Relaxed surfaces of ZrSi (Cmcm)

Miller indices refer to the conventional cell with roughly a = 3.8 Å, b = 80.5 Å, c = 3.8 Å. A slab's termination, or an adsorbate's site, needn't be the most stable one. Unless it was free, the lattice is the bulk crystal's, which may come from another functional.

A (171) slab (64 Si and 64 Zr atoms), relaxed in r2SCAN:
128
Lattice="5.3363 0 0 1.2865 41.3462 0 0 0 24.7767" pbc="T T F"
Si 3.355 14.901 7.497
Si 4.741 9.73 7.667
Si 0.739 4.599 7.82
Zr 0.654 15.367 7.785
Zr 2.016 10.301 8.007
Si 0.649 17.942 7.972
Si 3.357 40.81 7.961
Si 4.687 35.67 8.102
Zr 3.354 5.175 8.159
Si 6.01 30.523 8.246
Zr 4.687 0.043 8.303
Si 2.024 12.987 8.279
Zr 3.321 17.731 8.328
Zr 4.689 12.391 8.444
Si 1.985 25.375 8.39
Zr 1.968 36.25 8.442
Si 3.36 7.878 8.451
Si 3.324 20.441 8.49
Si 4.696 2.749 8.598
Zr 0.691 7.263 8.601
Zr 3.293 31.103 8.588
Zr 2.026 2.129 8.745
Zr 4.611 25.951 8.73
Si 1.977 38.959 8.737
Zr 0.651 20.475 8.859
Si 3.306 33.817 8.876
Zr 4.642 38.337 8.884
Si 4.633 28.671 9.023
Zr 5.971 33.195 9.024
Si 5.965 23.488 9.162
Zr 1.961 28.051 9.177
Zr 3.293 22.961 9.305
Si 0.693 14.269 10.216
Zr 3.351 14.801 10.277
Si 2.067 9.052 10.363
Si 3.406 3.909 10.507
Zr 4.714 9.713 10.467
Zr 0.72 4.579 10.623
Si 6.025 40.115 10.646
Zr 0.665 17.155 10.748
Si 2.019 34.974 10.784
Zr 3.34 40.787 10.765
Zr 2.033 11.758 10.948
Si 3.336 17.337 10.917
Si 3.349 29.832 10.93
Zr 4.67 35.647 10.904
Zr 6 30.503 11.048
Zr 3.386 6.613 11.093
Si 4.705 12.383 11.134
Si 4.672 24.703 11.083
Zr 4.72 1.473 11.24
Zr 1.992 25.358 11.202
Si 0.721 7.252 11.293
Zr 3.353 19.982 11.288
Si 2.054 2.114 11.438
Si 0.685 19.75 11.367
Zr 2.001 37.68 11.378
Zr 3.331 32.539 11.518
Si 4.672 38.32 11.577
Zr 4.665 27.4 11.669
Si 6.002 33.178 11.716
Zr 6.02 22.324 11.828
Si 1.999 28.032 11.865
Si 3.347 22.82 11.996
Si 3.384 13.706 12.781
Si 4.732 8.493 12.912
Zr 0.711 14.201 12.948
Si 0.729 3.347 13.061
Zr 2.067 9.125 13.108
Si 3.346 39.551 13.2
Zr 3.4 3.986 13.259
Si 4.677 34.412 13.339
Si 0.71 16.775 13.409
Zr 6.017 40.192 13.399
Zr 3.378 16.544 13.489
Si 6.011 29.274 13.484
Zr 2.011 35.052 13.537
Zr 4.74 11.167 13.574
Si 2.027 24.142 13.643
Zr 0.731 6.023 13.729
Si 2.06 11.822 13.694
Zr 3.346 29.913 13.683
Si 3.383 6.693 13.846
Zr 4.698 24.768 13.829
Zr 2.062 0.878 13.873
Si 3.395 19.188 13.86
Si 4.712 1.552 13.992
Zr 0.73 19.37 14.028
Zr 4.678 37.084 14.012
Si 1.993 37.756 14.13
Zr 6.011 31.946 14.154
Zr 2.017 26.813 14.31
Si 3.325 32.617 14.27
Si 4.665 27.474 14.414
Zr 3.381 21.725 14.499
Si 0.703 22.257 14.561
Zr 3.439 13.565 15.472
Zr 4.771 8.474 15.6
Si 0.766 13.037 15.614
Zr 0.761 3.331 15.753
Si 2.099 7.854 15.753
Si 3.425 2.708 15.9
Zr 0.744 16.05 15.918
Zr 3.376 39.534 15.893
Zr 2.12 10.574 16.046
Zr 4.706 34.396 16.032
Si 6.041 38.913 16.039
Zr 3.439 5.422 16.189
Zr 6.04 29.262 16.176
Si 2.036 33.777 16.178
Zr 4.764 0.276 16.334
Si 3.408 16.084 16.287
Zr 2.043 24.134 16.333
Si 3.372 28.647 16.326
Si 4.746 11.15 16.386
Zr 3.41 18.794 16.449
Si 0.721 6.002 16.531
Si 4.708 23.538 16.497
Zr 2.044 36.482 16.474
Zr 3.377 31.35 16.617
Si 2.045 0.856 16.675
Si 0.746 18.583 16.804
Zr 4.715 26.225 16.77
Si 4.661 37.062 16.815
Zr 0.741 21.158 16.992
Si 5.992 31.926 16.957
Si 1.991 26.796 17.11
Si 3.377 21.624 17.279

A (010) slab (16 Si and 16 Zr atoms), relaxed in r2SCAN:
32
Lattice="3.7637 0 0 0 3.7829 0 0 0 52.8354" pbc="T T F"
Si 0.941 0 7.371
Zr 2.823 1.891 7.894
Zr 0.941 0 10.104
Si 2.823 1.891 10.683
Si 0.941 1.891 12.288
Zr 2.823 0 12.945
Zr 0.941 1.891 15.039
Si 2.823 0 15.698
Si 0.941 0 17.255
Zr 2.823 1.891 17.92
Zr 0.941 0 20.008
Si 2.823 1.891 20.67
Si 0.941 1.891 22.224
Zr 2.823 0 22.89
Zr 0.941 1.891 24.976
Si 2.823 0 25.641
Si 0.941 0 27.194
Zr 2.823 1.891 27.859
Zr 0.941 0 29.945
Si 2.823 1.891 30.611
Si 0.941 1.891 32.166
Zr 2.823 0 32.828
Zr 0.941 1.891 34.915
Si 2.823 0 35.58
Si 0.941 0 37.137
Zr 2.823 1.891 37.797
Zr 0.941 0 39.89
Si 2.823 1.891 40.547
Si 0.941 1.891 42.152
Zr 2.823 0 42.732
Zr 0.941 1.891 44.941
Si 2.823 0 45.464

A (151) slab (64 Si and 64 Zr atoms), relaxed in r2SCAN:
128
Lattice="5.3363 0 0 -1.368 40.8264 0 0 0 25.5834" pbc="T T F"
Si -0.576 34.182 7.499
Zr 2.039 34.8 7.814
Si 0.741 29.099 7.982
Si 2.089 37.499 8.003
Si 3.405 13.514 8.069
Zr -0.633 36.814 8.107
Zr 0.705 13.996 8.331
Zr 3.358 29.697 8.291
Si 0.702 16.579 8.388
Si 2.046 23.996 8.428
Si 3.372 32.408 8.423
Si 4.79 8.351 8.528
Zr 0.701 31.801 8.595
Zr -0.664 24.589 8.737
Zr 2.066 8.942 8.832
Zr 3.374 16.387 8.753
Si 3.382 19.095 8.792
Si -0.636 27.309 8.877
Si 0.781 3.214 8.993
Si 2.074 11.644 8.954
Zr 2.027 26.706 9.068
Zr 4.739 11.057 9.153
Zr 0.709 19.153 9.159
Zr 3.396 3.815 9.292
Si 0.691 22.161 9.307
Si 3.409 6.543 9.414
Si 0.708 38.931 9.404
Zr 3.356 21.649 9.48
Zr 0.74 5.935 9.603
Zr 3.373 39.433 9.743
Si 4.74 1.404 9.875
Zr 2.069 0.818 10.063
Si 2.084 33.695 10.241
Zr -0.602 34.382 10.314
Zr 2.064 36.443 10.622
Si 3.411 28.588 10.714
Si -0.584 37.123 10.746
Si 0.743 13.034 10.817
Zr 3.402 13.569 10.849
Zr 0.724 29.264 10.784
Zr 3.392 31.32 11.14
Zr 0.718 15.944 11.2
Si -0.605 23.489 11.159
Zr 2.052 24.148 11.24
Si 2.116 7.831 11.253
Zr 4.763 8.5 11.32
Si 0.722 31.972 11.279
Si 3.389 16.133 11.358
Zr 3.412 18.789 11.613
Zr -0.61 26.21 11.595
Si 3.453 2.703 11.706
Zr 2.084 10.57 11.686
Si 0.743 18.564 11.704
Zr 0.765 3.38 11.79
Si 4.755 11.206 11.838
Si 2.06 26.854 11.753
Zr 0.744 21.159 12.035
Zr 3.434 5.439 12.126
Si 3.407 21.664 12.175
Si 3.393 38.435 12.248
Si 0.769 6.093 12.29
Zr 0.731 39.096 12.311
Zr 4.768 0.333 12.6
Si 2.101 0.981 12.756
Si -0.597 33.307 12.828
Zr 2.072 33.954 12.984
Si 0.735 28.195 13.294
Zr -0.595 36.018 13.272
Si 2.079 36.679 13.335
Si 3.433 12.624 13.409
Zr 0.76 13.129 13.548
Zr 3.406 28.849 13.457
Si 2.085 23.082 13.746
Si 4.78 7.433 13.83
Zr 0.739 30.908 13.793
Si 0.761 15.723 13.88
Zr -0.58 23.718 13.897
Si 3.388 31.585 13.877
Zr 2.114 8.077 13.988
Zr 3.429 15.499 13.97
Si 3.451 18.154 14.226
Si 0.782 2.316 14.304
Zr 4.788 10.139 14.343
Zr 2.077 25.787 14.263
Si -0.612 26.457 14.33
Zr 3.448 2.968 14.443
Si 2.109 10.799 14.425
Zr 0.786 18.343 14.384
Zr 3.438 20.718 14.734
Zr 0.779 5.024 14.799
Si 0.761 21.254 14.767
Si 0.72 37.991 14.838
Si 3.429 5.7 14.869
Zr 3.408 38.671 14.961
Si 4.756 0.593 15.342
Zr 0.738 40.732 15.269
Zr -0.565 33.47 15.52
Si 2.1 32.884 15.708
Zr 2.099 35.681 15.84
Zr 0.764 28.353 15.981
Zr 3.484 12.639 16.104
Si 3.432 27.745 16.169
Si -0.572 36.183 16.179
Si 0.812 12.127 16.277
Zr 3.444 30.473 16.292
Zr 0.795 15.135 16.425
Zr 2.101 23.23 16.43
Zr 4.813 7.582 16.516
Si -0.57 22.644 16.629
Si 0.723 31.073 16.59
Si 2.14 6.979 16.706
Zr 2.168 9.699 16.846
Si 3.458 15.193 16.791
Zr 3.466 17.901 16.83
Zr -0.562 25.346 16.751
Zr 0.803 2.487 16.988
Si 2.05 25.937 17.055
Si 3.468 1.88 17.161
Si 4.794 10.292 17.155
Si 0.802 17.708 17.196
Zr 3.482 4.591 17.292
Zr 0.799 20.292 17.252
Si 3.435 20.774 17.514
Zr 0.769 38.3 17.477
Si 0.763 5.189 17.601
Si 3.383 37.615 17.58
Zr 3.433 40.314 17.77
Si 2.08 0.106 18.084

A (111) slab (64 Si and 64 Zr atoms), relaxed in r2SCAN:
128
Lattice="5.3363 0 0 -1.3409 40.2999 0 0 0 25.2685" pbc="T T F"
Si -0.652 26.043 7.492
Si 2.039 29.391 7.608
Zr 1.973 26.689 7.731
Zr -0.681 28.736 7.806
Si -0.611 35.959 7.795
Si 2.061 39.32 7.886
Zr 2.004 36.614 8.025
Si 0.74 5.603 8.064
Zr -0.66 38.654 8.078
Si 3.404 8.965 8.157
Zr 3.356 6.258 8.294
Si 3.325 18.72 8.317
Zr 0.685 8.301 8.352
Si 0.688 15.624 8.355
Si 0.672 21.264 8.438
Zr 3.324 16.143 8.549
Si 3.324 24.353 8.615
Zr 0.662 18.573 8.697
Zr 3.337 21.366 8.811
Zr 0.655 23.871 8.838
Si 0.666 30.988 8.826
Si 3.342 34.303 8.921
Si 2.023 0.616 9.097
Zr 3.331 31.521 9.109
Si 4.694 3.94 9.185
Zr 0.67 33.747 9.17
Zr 4.688 1.156 9.377
Zr 2.023 3.385 9.434
Si 2.031 10.563 9.375
Si 4.697 13.869 9.45
Zr 4.691 11.099 9.654
Zr 2.023 13.342 9.722
Si 2.028 25.918 10.282
Zr -0.654 26.588 10.278
Zr 2.018 28.681 10.34
Si -0.627 29.356 10.387
Si 2.053 35.83 10.567
Zr -0.634 36.521 10.563
Zr 2.036 38.605 10.617
Si -0.611 39.295 10.659
Si 3.404 5.469 10.833
Zr 0.717 6.159 10.83
Zr 3.386 8.244 10.887
Si 0.737 8.935 10.933
Si 3.362 15.508 11.13
Zr 0.681 16.039 11.107
Zr 3.342 18.441 11.174
Si 0.676 18.648 11.313
Zr 0.704 21.314 11.289
Si 3.372 21.102 11.407
Zr 3.377 23.715 11.443
Si 0.701 24.237 11.504
Si 3.354 30.853 11.72
Zr 0.689 31.518 11.696
Zr 3.364 33.597 11.754
Si 0.693 34.26 11.813
Si 4.709 0.491 11.988
Zr 2.045 1.156 11.966
Zr 4.715 3.235 12.019
Si 2.045 3.898 12.078
Zr 2.052 11.096 12.24
Si 4.716 10.441 12.261
Zr 4.708 13.189 12.294
Si 2.044 13.837 12.371
Si -0.621 25.845 12.897
Zr 2.051 26.493 12.975
Zr -0.63 28.585 13.029
Si 2.043 29.241 13.008
Si -0.622 35.783 13.19
Zr 2.043 36.446 13.25
Zr -0.622 38.526 13.303
Si 2.05 39.191 13.28
Si 0.729 5.421 13.456
Zr 3.395 6.084 13.514
Si 3.405 8.829 13.548
Zr 0.733 8.164 13.573
Si 0.721 15.444 13.764
Zr 3.382 15.967 13.825
Si 3.387 18.579 13.861
Zr 0.719 18.367 13.98
Si 0.746 21.034 13.955
Zr 3.417 21.241 14.095
Si 3.396 24.173 14.138
Zr 0.741 23.642 14.162
Si 0.685 30.747 14.336
Zr 3.373 31.438 14.381
Zr 0.706 33.523 14.439
Si 3.354 34.213 14.436
Si 2.033 0.387 14.61
Zr 4.722 1.076 14.651
Zr 2.057 3.16 14.706
Si 4.705 3.851 14.701
Si 2.05 10.326 14.881
Zr 4.741 11.001 14.929
Zr 2.076 13.094 14.99
Si 4.731 13.764 14.987
Zr -0.601 26.34 15.547
Zr 2.067 28.583 15.615
Si 2.062 25.813 15.818
Zr -0.6 36.297 15.835
Si -0.608 29.119 15.893
Zr 2.071 38.526 15.891
Zr 0.753 5.934 16.098
Si 2.064 35.742 16.083
Zr 3.427 8.161 16.159
Si -0.601 39.066 16.172
Si 3.416 5.379 16.348
Si 0.756 8.694 16.442
Zr 0.768 15.81 16.43
Zr 3.422 18.315 16.457
Zr 0.76 21.108 16.572
Si 3.435 15.328 16.653
Zr 3.434 23.539 16.72
Si 0.75 18.418 16.831
Si 0.734 24.058 16.914
Zr 0.738 31.381 16.916
Si 3.433 20.961 16.951
Zr 3.403 33.424 16.975
Si 3.354 30.717 17.112
Zr 2.083 1.028 17.19
Zr 4.754 3.068 17.243
Si 0.682 34.078 17.205
Si 4.698 0.361 17.383
Si 2.034 3.723 17.473
Zr 2.104 10.946 17.462
Zr 4.786 12.993 17.537
Si 4.72 10.291 17.66
Si 2.074 13.638 17.776

A (131) slab (64 Si and 64 Zr atoms), relaxed in r2SCAN:
128
Lattice="5.3363 0 0 1.3137 40.4762 0 0 0 25.8116" pbc="T T F"
Si 3.408 5.553 7.51
Zr 0.687 6.186 7.788
Si 0.729 8.888 7.822
Zr 3.345 8.215 7.971
Si 1.997 25.958 8.112
Si 4.73 0.506 8.284
Si 3.342 15.493 8.411
Zr 4.622 26.59 8.39
Si 4.688 29.298 8.429
Si 2.021 3.834 8.534
Si 0.643 18.582 8.541
Zr 2.01 1.121 8.554
Zr 0.641 15.997 8.635
Zr 1.968 28.631 8.583
Zr 4.686 3.24 8.74
Si 3.324 21.118 8.791
Zr 3.315 18.414 8.912
Si 2.026 35.897 9.046
Si 4.689 10.397 9.144
Si 5.972 24.202 9.133
Zr 5.988 21.197 9.166
Zr 3.303 23.703 9.326
Zr 4.643 36.516 9.313
Si 4.664 39.243 9.277
Si 2.014 13.682 9.411
Zr 2.014 10.911 9.451
Zr 1.992 38.647 9.501
Zr 4.677 13.14 9.645
Si 3.314 30.824 9.741
Si 5.987 34.144 10.032
Zr 5.979 31.341 10.053
Si 0.731 5.229 10.276
Zr 3.38 5.916 10.309
Zr 3.313 33.571 10.255
Zr 0.71 7.991 10.503
Si 3.397 8.673 10.59
Si 4.678 25.66 10.887
Zr 1.997 26.331 10.923
Si 2.058 0.155 11.037
Zr 4.707 0.838 11.069
Zr 4.667 28.417 11.106
Si 0.683 15.213 11.177
Zr 3.338 15.744 11.185
Si 2.022 29.091 11.194
Zr 2.039 2.909 11.309
Si 4.705 3.57 11.411
Zr 0.661 18.136 11.379
Si 3.332 18.337 11.529
Zr 3.355 21.003 11.636
Si 0.687 20.782 11.743
Si 4.698 35.551 11.787
Zr 2.012 36.234 11.831
Zr 6.026 23.39 11.916
Si 2.038 10.087 12.011
Zr 4.711 10.741 12.032
Si 3.351 23.907 12.008
Zr 4.683 38.306 12.054
Zr 2.028 12.828 12.204
Si 2.017 38.97 12.176
Si 4.701 13.469 12.319
Si 6.002 30.5 12.614
Zr 3.339 31.164 12.635
Zr 6.013 33.24 12.814
Si 3.386 4.998 12.88
Si 3.345 33.896 12.932
Zr 0.719 5.653 12.998
Zr 3.393 7.729 13.177
Si 0.73 8.393 13.198
Si 2.031 25.424 13.493
Zr 4.703 26.065 13.608
Si 6.028 40.4 13.636
Zr 2.048 0.587 13.758
Si 3.38 14.987 13.803
Zr 2.021 28.153 13.78
Si 4.693 28.806 13.8
Zr 0.705 15.503 13.895
Zr 4.72 2.659 13.981
Si 2.034 3.343 14.025
Si 0.708 18.112 14.068
Zr 3.376 17.891 14.175
Si 3.4 20.556 14.283
Zr 0.735 20.757 14.433
Si 2.027 35.323 14.401
Zr 4.693 35.985 14.503
Si 4.71 9.802 14.618
Zr 3.393 23.149 14.627
Si 6.048 23.68 14.635
Zr 2.065 10.476 14.706
Zr 2.024 38.056 14.743
Si 4.673 38.739 14.774
Zr 4.735 12.563 14.889
Si 2.053 13.233 14.925
Si 3.335 30.22 15.222
Zr 6.022 30.902 15.308
Zr 3.351 32.977 15.503
Si 6.001 33.665 15.535
Zr 3.418 5.322 15.557
Si 0.744 4.749 15.78
Zr 0.752 7.552 15.758
Si 3.417 8.07 16.07
Zr 2.054 25.753 16.166
Zr 4.74 0.247 16.31
Si 4.717 25.211 16.4
Zr 4.717 27.982 16.361
Zr 2.089 2.377 16.499
Zr 3.428 15.19 16.486
Si 3.381 40.127 16.534
Zr 0.744 17.696 16.645
Si 0.759 14.691 16.679
Si 2.042 28.497 16.668
Si 4.705 2.996 16.765
Zr 3.416 20.479 16.899
Si 3.408 17.775 17.02
Zr 2.045 35.653 17.071
Zr 4.764 10.263 17.229
Zr 0.754 22.896 17.177
Si 0.753 20.312 17.271
Si 4.71 35.059 17.277
Zr 4.721 37.773 17.257
Si 2.044 9.596 17.383
Zr 2.109 12.304 17.421
Si 3.389 23.4 17.401
Si 2.002 38.387 17.528
Si 4.734 12.936 17.7
Zr 3.387 30.678 17.841
Si 6.003 30.005 17.99
Zr 6.045 32.707 18.024
Si 3.324 33.34 18.301

A (151) slab (64 Si and 64 Zr atoms), relaxed in r2SCAN with the first 54 atoms held:
128
Lattice="5.3363 0 0 -1.368 40.8264 0 0 0 25.1881" pbc="T T F"
Zr 3.4 31.345 10.637
Si -0.596 23.511 10.692
Si 0.732 31.998 10.745
Si 2.086 7.849 10.803
Zr 0.745 15.953 10.792
Si 3.413 16.157 10.826
Zr 2.072 24.159 10.799
Zr 4.754 8.498 10.91
Zr -0.596 26.225 11.141
Si 0.745 18.567 11.225
Si 2.072 26.874 11.249
Si 3.427 2.725 11.306
Zr 2.086 10.565 11.252
Zr 3.413 18.771 11.259
Zr 0.759 3.379 11.414
Si 4.754 11.212 11.36
Zr 0.745 21.147 11.653
Si 3.413 21.684 11.742
Zr 3.427 5.438 11.755
Si 3.4 38.43 11.81
Si 0.759 6.097 11.865
Zr 0.732 39.087 11.919
Zr 4.768 0.319 12.26
Si -0.596 33.31 12.315
Si 2.1 0.978 12.369
Zr 2.072 33.968 12.424
Si 0.745 28.19 12.819
Zr -0.596 36.027 12.764
Si 3.427 12.603 12.942
Zr 3.413 28.85 12.928
Si 2.072 36.684 12.873
Zr 0.759 13.141 13.031
Si 2.086 23.075 13.324
Zr 0.745 30.909 13.269
Si 4.768 7.414 13.435
Zr 3.427 15.517 13.425
Zr -0.582 23.723 13.431
Si 3.413 31.563 13.377
Zr 2.1 8.062 13.542
Si 0.759 15.721 13.458
Zr 2.086 25.789 13.774
Si 0.772 2.289 13.938
Zr 4.768 10.129 13.885
Si 3.427 18.131 13.857
Zr 0.759 18.335 13.891
Si -0.582 26.438 13.881
Zr 3.44 2.943 14.047
Si 2.1 10.777 13.992
Zr 3.427 20.711 14.285
Zr 0.772 5.002 14.388
Si 0.759 21.249 14.374
Si 0.745 37.994 14.442
Si 3.44 5.662 14.497
Zr 3.413 38.651 14.551
Si 0.764 29.106 7.49
Si 3.412 13.517 7.596
Si 1.995 37.654 7.578
Zr -0.712 36.926 7.715
Zr 3.383 29.732 7.802
Zr 0.714 14.001 7.86
Si 0.713 16.587 7.939
Si 2.059 23.99 7.981
Si 3.421 32.442 8.018
Si 4.78 8.342 8.104
Zr 0.703 31.746 8.114
Zr 3.385 16.396 8.246
Zr -0.649 24.587 8.274
Zr 2.058 8.937 8.389
Si 3.385 19.096 8.378
Si -0.627 27.317 8.399
Si 2.074 11.642 8.493
Si 0.765 3.222 8.602
Zr 2.04 26.707 8.573
Zr 4.738 11.052 8.685
Zr 0.712 19.165 8.703
Zr 3.381 3.818 8.896
Si 0.698 22.158 8.885
Si 3.395 6.542 9.012
Si 0.676 39.004 8.996
Zr 3.36 21.65 9.052
Zr 0.725 5.931 9.186
Zr 3.356 39.467 9.332
Si 4.728 1.423 9.511
Si 2.039 33.785 9.496
Zr 2.053 0.85 9.682
Zr -0.627 34.372 9.836
Zr 2.045 36.491 10.116
Si 3.427 28.603 10.209
Si 0.754 13.042 10.333
Zr 0.743 29.274 10.303
Si -0.602 37.104 10.286
Zr 3.411 13.573 10.377
Si 2.077 32.89 14.902
Zr 0.732 40.717 14.885
Si 4.752 0.566 14.979
Zr -0.569 33.503 15.072
Zr 2.102 35.622 15.352
Zr 0.789 28.317 15.505
Zr 3.481 12.638 15.633
Si 3.45 27.748 15.675
Si -0.564 36.209 15.691
Si 0.808 12.129 15.8
Zr 3.454 30.53 15.857
Zr 0.792 15.121 15.981
Zr 2.109 23.235 16
Zr 4.812 7.574 16.11
Si -0.565 22.64 16.189
Si 0.798 30.989 16.191
Si 2.138 6.967 16.292
Si 3.455 15.191 16.304
Zr -0.542 25.35 16.292
Zr 2.159 9.697 16.407
Zr 3.455 17.89 16.436
Zr 0.801 2.46 16.617
Si 2.072 25.942 16.584
Si 4.787 10.295 16.701
Si 0.791 17.697 16.745
Si 3.467 1.846 16.788
Zr 0.793 20.281 16.834
Zr 3.478 4.57 16.908
Si 3.432 20.766 17.078
Zr 0.772 38.246 17.074
Si 0.761 5.173 17.197
Si 3.39 37.55 17.17
Zr 3.426 40.258 17.386
Zr 2.187 33.067 17.472
Si -0.518 32.342 17.61
Si 2.075 0.057 17.697

A (041) slab (48 Si and 48 Zr atoms), relaxed in r2SCAN with the first 36 atoms held:
96
Lattice="3.7829 0 0 1.8915 40.9752 0 0 0 26.1012" pbc="T T F"
Si 1.891 7.943 11.056
Si 3.783 28.684 11.104
Zr 1.891 18.953 11.2
Zr 1.891 39.453 11.202
Zr 1.891 10.648 11.562
Zr 3.783 31.393 11.61
Si 3.783 1.184 11.708
Si 1.891 21.856 11.742
Si 3.783 12.896 11.982
Si 1.891 33.568 12.017
Zr 1.891 3.36 12.114
Zr 3.783 24.104 12.162
Zr 3.783 15.8 12.525
Zr 1.891 36.275 12.522
Si 1.891 6.069 12.621
Si 3.783 26.81 12.668
Si 3.783 38.452 12.929
Zr 3.783 8.244 13.027
Si 3.783 18.404 13.011
Zr 1.891 28.995 13.076
Zr 1.891 0.183 13.435
Si 3.783 10.948 13.532
Zr 3.783 20.975 13.492
Si 1.891 31.698 13.582
Si 3.783 2.363 13.842
Zr 1.891 13.086 13.932
Si 1.891 23.113 13.892
Zr 3.783 33.878 13.989
Zr 3.783 5.066 14.348
Si 1.891 15.657 14.413
Zr 1.891 25.817 14.397
Si 3.783 36.584 14.495
Si 1.891 7.251 14.756
Si 3.783 27.992 14.803
Zr 1.891 18.261 14.899
Zr 1.891 38.761 14.902
Zr 1.891 20.142 7.751
Zr 1.891 11.396 8.025
Si 1.891 22.862 8.015
Si 3.783 2.148 8.058
Zr 3.783 32.143 8.079
Si 3.783 13.411 8.206
Si 1.891 34.186 8.257
Zr 1.891 4.071 8.579
Zr 3.783 24.8 8.621
Si 1.891 6.881 8.883
Si 3.783 27.623 8.934
Zr 3.783 16.408 8.987
Zr 1.891 36.968 8.979
Si 3.783 19.061 9.166
Si 3.783 39.013 9.154
Zr 3.783 8.948 9.387
Zr 1.891 29.705 9.426
Zr 1.891 0.939 9.702
Zr 3.783 21.727 9.751
Si 3.783 11.644 9.864
Si 1.891 32.409 9.903
Si 3.783 3.11 10.199
Zr 1.891 13.746 10.189
Si 1.891 23.826 10.233
Zr 3.783 34.585 10.291
Zr 3.783 5.796 10.659
Si 1.891 16.332 10.714
Zr 1.891 26.531 10.697
Si 3.783 37.29 10.823
Zr 1.891 9.989 15.299
Zr 3.783 30.724 15.334
Si 3.783 0.488 15.432
Si 1.891 21.105 15.43
Si 3.783 12.136 15.633
Si 1.891 32.872 15.693
Zr 1.891 2.634 15.808
Zr 3.783 23.346 15.856
Zr 3.783 14.822 16.049
Zr 1.891 35.574 16.222
Si 1.891 5.327 16.264
Si 3.783 26.05 16.305
Si 3.783 37.746 16.61
Zr 3.783 7.504 16.766
Zr 1.891 28.235 16.811
Zr 3.783 20.304 17.118
Zr 3.783 40.444 17.098
Si 3.783 17.608 17.195
Si 3.783 10.462 17.342
Zr 1.891 12.549 17.428
Si 1.891 31.152 17.371
Si 1.891 16.216 17.469
Zr 3.783 33.195 17.541
Si 3.783 1.558 17.596
Si 1.891 22.252 17.607
Zr 3.783 4.368 17.889
Zr 1.891 25.102 17.919
Si 3.783 35.971 18.256
Si 1.891 6.292 18.404
Si 3.783 27.016 18.446
Zr 1.891 38.01 18.435
